Relaxed structures from a DFT study of the bcc Mo(110) / 7 atomic planes of hcp Ti(0001) / bcc Mo(110) junction

They can include metastable forms and reference structures, such as a clean host or a free molecule. Learned potentials proposed many of the starting structures, and made any amorphous part.

One of the parted halves (Mo75Ti98), relaxed in r2SCAN with the first 30 atoms held:
173
Lattice="7.7343 0 0 0 13.5799 0 0 0 50" pbc="T T F"
Mo 3.867 0 6.5
Mo 6.445 0.905 6.5
Mo 1.289 1.811 6.5
Mo 3.867 2.716 6.5
Mo 6.445 3.621 6.5
Mo 1.289 4.527 6.5
Mo 3.867 5.432 6.5
Mo 6.445 6.337 6.5
Mo 1.289 7.243 6.5
Mo 3.867 8.148 6.5
Mo 6.445 9.053 6.5
Mo 1.289 9.959 6.5
Mo 3.867 10.864 6.5
Mo 6.445 11.769 6.5
Mo 1.289 12.675 6.5
Mo 0 0 8.731
Mo 2.578 0.905 8.731
Mo 5.156 1.811 8.731
Mo 0 2.716 8.731
Mo 2.578 3.621 8.731
Mo 5.156 4.527 8.731
Mo 0 5.432 8.731
Mo 2.578 6.337 8.731
Mo 5.156 7.243 8.731
Mo 0 8.148 8.731
Mo 2.578 9.053 8.731
Mo 5.156 9.959 8.731
Mo 0 10.864 8.731
Mo 2.578 11.769 8.731
Mo 5.156 12.675 8.731
Mo 3.867 0.003 10.953
Mo 6.447 0.913 10.954
Mo 1.29 1.82 10.957
Mo 3.865 2.724 10.964
Mo 6.439 3.627 10.97
Mo 1.282 4.53 10.973
Mo 3.863 5.434 10.974
Mo 6.444 6.336 10.975
Mo 1.291 7.238 10.974
Mo 3.872 8.142 10.971
Mo 6.453 9.047 10.968
Mo 1.295 9.951 10.964
Mo 3.869 10.856 10.957
Mo 6.443 11.762 10.952
Mo 1.286 12.671 10.952
Mo 5.169 12.682 13.148
Mo 7.731 13.578 13.145
Mo 2.56 0.898 13.155
Mo 5.132 1.802 13.178
Mo 7.711 2.709 13.195
Mo 2.562 3.619 13.205
Mo 5.143 4.525 13.217
Mo 7.726 5.431 13.225
Mo 2.577 6.337 13.226
Mo 5.162 7.242 13.222
Mo 0.011 8.148 13.215
Mo 2.591 9.053 13.201
Mo 5.175 9.96 13.187
Mo 0.024 10.872 13.179
Mo 2.6 11.781 13.163
Mo 6.409 0.903 15.393
Mo 1.219 1.818 15.371
Mo 3.773 2.721 15.382
Mo 6.349 3.616 15.414
Mo 1.214 4.523 15.431
Mo 3.825 5.433 15.439
Mo 6.439 6.342 15.442
Mo 1.318 7.251 15.438
Mo 3.929 8.158 15.427
Mo 6.533 9.064 15.414
Mo 1.386 9.963 15.39
Mo 3.95 10.852 15.355
Mo 6.498 11.759 15.364
Mo 1.314 12.668 15.391
Mo 3.863 13.574 15.402
Ti 5.544 10.123 17.643
Ti 0.552 11.09 17.64
Ti 1.517 0.554 17.723
Ti 4.431 1.559 17.677
Ti 7.234 2.53 17.664
Ti 2.233 3.484 17.669
Ti 4.935 4.438 17.683
Ti 7.622 5.388 17.686
Ti 2.56 6.333 17.686
Ti 5.225 7.281 17.684
Ti 0.162 8.231 17.679
Ti 2.844 9.175 17.666
Ti 3.385 12.067 17.662
Ti 6.313 13.096 17.732
Ti 3.232 0.171 19.951
Ti 5.998 1.172 19.984
Ti 1.006 2.129 20.005
Ti 3.741 3.065 20.007
Ti 6.477 4.019 20.009
Ti 1.474 4.974 20.014
Ti 4.195 5.935 20.02
Ti 6.921 6.898 20.016
Ti 1.926 7.861 20.006
Ti 4.674 8.832 19.986
Ti 7.43 9.81 19.965
Ti 2.477 10.769 19.953
Ti 5.292 11.735 19.95
Ti 0.409 12.739 19.95
Ti 1.451 0.481 22.292
Ti 4.221 1.451 22.31
Ti 6.988 2.429 22.329
Ti 2.017 3.402 22.335
Ti 4.771 4.365 22.333
Ti 7.52 5.334 22.335
Ti 2.533 6.304 22.34
Ti 5.283 7.272 22.337
Ti 0.301 8.242 22.326
Ti 3.059 9.207 22.318
Ti 5.818 10.171 22.311
Ti 0.849 11.14 22.3
Ti 3.62 12.116 22.284
Ti 6.402 13.089 22.281
Ti 3.108 0.144 24.611
Ti 5.878 1.108 24.62
Ti 0.913 2.079 24.631
Ti 3.674 3.053 24.639
Ti 6.428 4.027 24.645
Ti 1.449 4.995 24.647
Ti 4.209 5.962 24.646
Ti 6.97 6.937 24.642
Ti 1.994 7.911 24.638
Ti 4.752 8.879 24.633
Ti 7.517 9.848 24.623
Ti 2.551 10.821 24.611
Ti 5.316 11.795 24.602
Ti 0.344 12.763 24.603
Ti 1.428 0.479 26.916
Ti 4.191 1.449 26.917
Ti 6.954 2.42 26.92
Ti 1.982 3.392 26.926
Ti 4.743 4.364 26.931
Ti 7.505 5.336 26.933
Ti 2.532 6.307 26.931
Ti 5.292 7.277 26.928
Ti 0.318 8.247 26.926
Ti 3.08 9.218 26.922
Ti 5.844 10.189 26.915
Ti 0.875 11.157 26.91
Ti 3.639 12.123 26.909
Ti 6.401 13.09 26.912
Ti 3.122 0.139 29.3
Ti 5.883 1.113 29.303
Ti 0.907 2.082 29.307
Ti 3.669 3.046 29.31
Ti 6.436 4.017 29.312
Ti 1.467 4.991 29.314
Ti 4.225 5.965 29.315
Ti 6.983 6.932 29.314
Ti 2.013 7.898 29.311
Ti 4.779 8.871 29.306
Ti 7.542 9.845 29.304
Ti 2.565 10.815 29.301
Ti 5.325 11.78 29.299
Ti 0.356 12.747 29.299
Ti 1.439 0.477 31.455
Ti 4.201 1.446 31.462
Ti 6.961 2.416 31.468
Ti 1.989 3.388 31.467
Ti 4.75 4.359 31.463
Ti 7.513 5.331 31.465
Ti 2.541 6.302 31.473
Ti 5.303 7.274 31.472
Ti 0.331 8.244 31.465
Ti 3.095 9.213 31.458
Ti 5.858 10.182 31.46
Ti 0.887 11.152 31.462
Ti 3.649 12.119 31.461
Ti 6.41 13.088 31.455

One of the parted halves (Mo75Ti98, net moment 16.2 μB), relaxed in r2SCAN with the first 30 atoms held:
173
Lattice="7.7343 0 0 0 13.5799 0 0 0 50" pbc="T T F"
Mo 3.867 0 6.5
Mo 6.445 0.905 6.5
Mo 1.289 1.811 6.5
Mo 3.867 2.716 6.5
Mo 6.445 3.621 6.5
Mo 1.289 4.527 6.5
Mo 3.867 5.432 6.5
Mo 6.445 6.337 6.5
Mo 1.289 7.243 6.5
Mo 3.867 8.148 6.5
Mo 6.445 9.053 6.5
Mo 1.289 9.959 6.5
Mo 3.867 10.864 6.5
Mo 6.445 11.769 6.5
Mo 1.289 12.675 6.5
Mo 0 0 8.731
Mo 2.578 0.905 8.731
Mo 5.156 1.811 8.731
Mo 0 2.716 8.731
Mo 2.578 3.621 8.731
Mo 5.156 4.527 8.731
Mo 0 5.432 8.731
Mo 2.578 6.337 8.731
Mo 5.156 7.243 8.731
Mo 0 8.148 8.731
Mo 2.578 9.053 8.731
Mo 5.156 9.959 8.731
Mo 0 10.864 8.731
Mo 2.578 11.769 8.731
Mo 5.156 12.675 8.731
Mo 3.869 0.005 10.953
Mo 6.448 0.915 10.955
Mo 1.29 1.821 10.959
Mo 3.865 2.724 10.965
Mo 6.44 3.628 10.971
Mo 1.283 4.531 10.974
Mo 3.865 5.434 10.975
Mo 6.446 6.336 10.975
Mo 1.292 7.238 10.973
Mo 3.874 8.142 10.971
Mo 6.453 9.047 10.968
Mo 1.295 9.952 10.963
Mo 3.869 10.857 10.956
Mo 6.444 11.763 10.952
Mo 1.287 12.673 10.952
Mo 7.729 -0.001 13.147
Mo 5.167 12.682 13.146
Mo 2.56 0.899 13.16
Mo 5.133 1.804 13.183
Mo 7.714 2.713 13.198
Mo 2.564 3.621 13.209
Mo 5.146 4.527 13.22
Mo 7.729 5.433 13.227
Mo 2.58 6.338 13.226
Mo 5.165 7.244 13.221
Mo 0.014 8.15 13.213
Mo 2.593 9.054 13.198
Mo 5.178 9.963 13.185
Mo 0.026 10.875 13.177
Mo 2.6 11.783 13.159
Mo 6.404 0.908 15.389
Mo 1.216 1.822 15.371
Mo 3.773 2.721 15.39
Mo 6.354 3.618 15.42
Mo 1.223 4.527 15.435
Mo 3.834 5.437 15.441
Mo 6.449 6.345 15.442
Mo 1.328 7.255 15.437
Mo 3.938 8.161 15.425
Mo 6.538 9.067 15.41
Mo 1.387 9.963 15.383
Mo 3.948 10.853 15.352
Mo 6.494 11.763 15.371
Mo 1.31 12.672 15.395
Mo 3.859 13.578 15.402
Ti 5.579 10.14 17.643
Ti 0.601 11.109 17.644
Ti 1.593 0.582 17.717
Ti 4.488 1.579 17.676
Ti 7.275 2.547 17.665
Ti 2.264 3.5 17.672
Ti 4.962 4.454 17.686
Ti 7.647 5.402 17.688
Ti 2.583 6.347 17.687
Ti 5.249 7.297 17.684
Ti 0.187 8.245 17.678
Ti 2.872 9.19 17.664
Ti 3.454 12.092 17.672
Ti 6.392 13.13 17.737
Ti 3.283 0.198 19.958
Ti 6.043 1.195 19.992
Ti 1.048 2.148 20.007
Ti 3.781 3.085 20.008
Ti 6.517 4.038 20.012
Ti 1.513 4.995 20.017
Ti 4.235 5.958 20.022
Ti 6.962 6.922 20.016
Ti 1.967 7.885 20.004
Ti 4.718 8.856 19.985
Ti 7.48 9.833 19.964
Ti 2.533 10.794 19.954
Ti 5.353 11.765 19.952
Ti 0.467 12.769 19.952
Ti 1.503 0.509 22.298
Ti 4.273 1.481 22.317
Ti 7.04 2.457 22.334
Ti 2.065 3.428 22.339
Ti 4.818 4.392 22.336
Ti 7.566 5.363 22.337
Ti 2.58 6.332 22.342
Ti 5.331 7.3 22.338
Ti 0.35 8.269 22.328
Ti 3.107 9.234 22.318
Ti 5.868 10.199 22.311
Ti 0.901 11.17 22.3
Ti 3.675 12.143 22.286
Ti 6.456 13.116 22.287
Ti 3.163 0.173 24.616
Ti 5.933 1.139 24.628
Ti 0.967 2.11 24.639
Ti 3.727 3.085 24.646
Ti 6.481 4.058 24.649
Ti 4.262 5.993 24.65
Ti 7.023 6.968 24.647
Ti 2.047 7.942 24.642
Ti 4.806 8.91 24.635
Ti 7.571 9.879 24.625
Ti 2.606 10.852 24.616
Ti 5.371 11.825 24.609
Ti 0.398 12.792 24.61
Ti 1.502 5.025 24.651
Ti 1.487 0.51 26.921
Ti 4.248 1.481 26.923
Ti 7.01 2.453 26.926
Ti 2.039 3.426 26.932
Ti 4.801 4.396 26.936
Ti 7.562 5.367 26.937
Ti 2.588 6.339 26.934
Ti 5.349 7.309 26.932
Ti 0.377 8.28 26.93
Ti 3.139 9.25 26.926
Ti 5.902 10.219 26.919
Ti 0.932 11.188 26.914
Ti 3.697 12.155 26.914
Ti 6.46 13.122 26.918
Ti 3.179 0.175 29.321
Ti 5.936 1.148 29.323
Ti 0.962 2.113 29.326
Ti 3.726 3.078 29.329
Ti 6.495 4.052 29.333
Ti 1.523 5.026 29.334
Ti 4.28 5.999 29.333
Ti 7.04 6.965 29.332
Ti 2.069 7.932 29.33
Ti 4.836 8.904 29.327
Ti 7.597 9.877 29.322
Ti 2.622 10.847 29.319
Ti 5.383 11.812 29.318
Ti 0.414 12.782 29.319
Ti 1.493 0.514 31.514
Ti 4.254 1.483 31.522
Ti 7.015 2.452 31.524
Ti 2.04 3.423 31.522
Ti 4.803 4.395 31.52
Ti 7.568 5.368 31.525
Ti 2.596 6.338 31.529
Ti 5.357 7.307 31.527
Ti 0.384 8.279 31.521
Ti 3.148 9.249 31.516
Ti 5.913 10.219 31.517
Ti 0.941 11.186 31.516
Ti 3.702 12.155 31.514
Ti 6.463 13.124 31.511

One of the parted halves (Mo75), relaxed in r2SCAN with the first 30 atoms held:
75
Lattice="7.7343 0 0 0 13.5799 0 0 0 50" pbc="T T F"
Mo 1.479 0.514 40.522
Mo 4.057 1.42 40.522
Mo 6.636 2.325 40.522
Mo 1.479 3.23 40.522
Mo 4.057 4.136 40.522
Mo 6.636 5.041 40.522
Mo 1.479 5.946 40.522
Mo 4.057 6.852 40.522
Mo 6.636 7.757 40.522
Mo 1.479 8.662 40.522
Mo 4.057 9.568 40.522
Mo 6.636 10.473 40.522
Mo 1.479 11.378 40.522
Mo 4.057 12.284 40.522
Mo 6.636 13.189 40.522
Mo 5.347 0.514 42.753
Mo 0.19 1.42 42.753
Mo 2.768 2.325 42.753
Mo 5.347 3.23 42.753
Mo 0.19 4.136 42.753
Mo 2.768 5.041 42.753
Mo 5.347 5.946 42.753
Mo 0.19 6.852 42.753
Mo 2.768 7.757 42.753
Mo 5.347 8.662 42.753
Mo 0.19 9.568 42.753
Mo 2.768 10.473 42.753
Mo 5.347 11.378 42.753
Mo 0.19 12.284 42.753
Mo 2.768 13.189 42.753
Mo 5.347 0.514 33.923
Mo 0.191 1.418 33.923
Mo 2.77 2.324 33.923
Mo 5.348 3.23 33.923
Mo 0.192 4.135 33.924
Mo 2.769 5.04 33.923
Mo 5.347 5.946 33.924
Mo 0.191 6.852 33.923
Mo 2.77 7.756 33.924
Mo 5.348 8.662 33.923
Mo 0.19 9.567 33.924
Mo 2.768 10.472 33.923
Mo 5.347 11.378 33.924
Mo 0.192 12.283 33.923
Mo 2.769 13.188 33.923
Mo 1.48 0.514 36.048
Mo 4.058 1.419 36.048
Mo 6.636 2.324 36.048
Mo 1.48 3.23 36.048
Mo 4.058 4.135 36.048
Mo 6.636 5.04 36.048
Mo 1.48 5.946 36.048
Mo 4.058 6.851 36.048
Mo 6.636 7.757 36.048
Mo 1.48 8.661 36.048
Mo 4.058 9.567 36.048
Mo 6.636 10.472 36.048
Mo 1.48 11.378 36.048
Mo 4.058 12.283 36.047
Mo 6.636 13.189 36.048
Mo 5.347 0.514 38.29
Mo 0.191 1.419 38.291
Mo 2.769 2.325 38.291
Mo 5.347 3.23 38.291
Mo 0.191 4.135 38.29
Mo 2.769 5.041 38.29
Mo 5.347 5.946 38.29
Mo 0.191 6.851 38.291
Mo 2.769 7.757 38.29
Mo 5.347 8.662 38.29
Mo 0.19 9.568 38.29
Mo 2.769 10.473 38.29
Mo 5.347 11.378 38.291
Mo 0.191 12.283 38.29
Mo 2.769 13.189 38.29
